Relaxed structures from a DFT study of the aqueous cleavage of the Si-O bond of Si(CH3)3-OSi(OH)3 (a cluster model of a silylated oxide or low-k film) by NH2O⁻; 3 further explicit waters

They can include metastable forms and fragments. Learned potentials proposed many of the starting structures.

The reactants' complex (3 C, 20 H, 1 N, 8 O and 2 Si atoms, charge -1, singlet), relaxed in B3LYP-D4 in a continuum of water:
34
pbc="F F F"
C -3.482 0.319 -0.207
Si -1.978 0.242 0.894
C -2.308 1.068 2.535
C -1.445 -1.529 1.153
O -0.768 1.079 0.121
Si 0.857 1.076 -0.124
O 1.202 2.531 -0.82
O 1.601 1.093 1.355
O 1.329 -0.145 -1.047
O 3.01 0.543 -2.926
N 2.959 1.969 -2.868
O 2.171 -1.356 2.482
O -0.51 -1.187 -2.675
O 2.012 -2.438 -0.002
H -3.787 1.363 -0.392
H -4.334 -0.208 0.254
H -3.278 -0.154 -1.182
H -1.408 1.048 3.171
H -3.12 0.553 3.077
H -2.605 2.12 2.397
H -1.216 -2.02 0.194
H -0.547 -1.584 1.788
H -2.246 -2.103 1.649
H 1.858 2.449 -1.574
H 1.773 0.224 1.792
H -1.373 -0.866 -2.376
H 3.925 2.285 -2.743
H 2.677 2.285 -3.801
H 1.434 -1.675 3.024
H 2.371 0.24 -2.203
H 2.101 -1.861 1.629
H 0.149 -0.773 -2.046
H 1.247 -3.023 -0.104
H 1.731 -1.563 -0.425

The products' complex (3 C, 20 H, 1 N, 8 O and 2 Si atoms, charge -1, singlet), relaxed in B3LYP-D4 in a continuum of water:
34
pbc="F F F"
C -1.807 -1.585 -0.676
Si -2.124 0.087 -1.431
C -3.468 0.993 -0.515
C -2.449 -0.037 -3.257
O 0.135 -0.341 1.958
Si 1.444 -1.315 1.673
O 2.262 -1.463 3.106
O 2.331 -0.782 0.465
O 0.902 -2.881 1.482
O -0.71 1.043 -1.388
N -0.268 1.479 -0.09
O 3.293 1.594 0.888
O 1.616 -0.503 -2.066
O 3.627 0.925 3.521
H -0.915 -2.059 -1.117
H -2.672 -2.243 -0.868
H -1.666 -1.519 0.412
H -4.412 0.426 -0.574
H -3.215 1.113 0.551
H -3.643 1.993 -0.946
H -1.606 -0.521 -3.778
H -3.351 -0.645 -3.438
H -2.61 0.957 -3.705
H 2.764 -0.652 3.353
H 0.712 1.738 -0.239
H 0.268 -3.018 0.763
H 0.805 0.036 -2.009
H -0.758 2.362 0.09
H 4.124 1.67 0.398
H 2.931 0.668 0.669
H 3.557 1.268 2.592
H 1.873 -0.637 -1.106
H -0.087 0.296 1.223
H 3.119 1.551 4.058

An intermediate (3 C, 20 H, 1 N, 8 O and 2 Si atoms, charge -1, singlet), relaxed in B3LYP-D4 in a continuum of water:
34
pbc="F F F"
C 0.275 1.189 1.138
Si -0.036 -0.371 0.104
C 0.595 -2.029 0.757
C -0.846 -0.242 -1.6
O 1.687 -0.144 -0.762
Si 2.641 1.061 -1.183
O 3.728 0.606 -2.342
O 3.568 1.667 0.042
O 1.852 2.369 -1.815
O -1.782 -0.606 0.823
N -1.934 -0.802 2.224
O -3.477 1.349 0.203
O 2.206 -2.314 -2.361
O -4.558 -0.011 2.544
H 1.199 1.091 1.732
H -0.539 1.454 1.829
H 0.41 2.051 0.464
H -0.117 -2.58 1.389
H 1.524 -1.887 1.332
H 0.847 -2.679 -0.096
H -0.365 -0.948 -2.295
H -0.684 0.768 -2.012
H -1.927 -0.44 -1.599
H 4.132 -0.269 -2.252
H 3.115 1.897 0.867
H 1.106 2.183 -2.405
H -1.289 -0.167 2.709
H -1.6 -1.747 2.44
H -2.804 0.634 0.411
H -3.036 2.179 0.437
H 2.267 -1.95 -3.256
H 1.986 -1.534 -1.79
H -4.521 0.598 1.781
H -3.625 -0.377 2.542
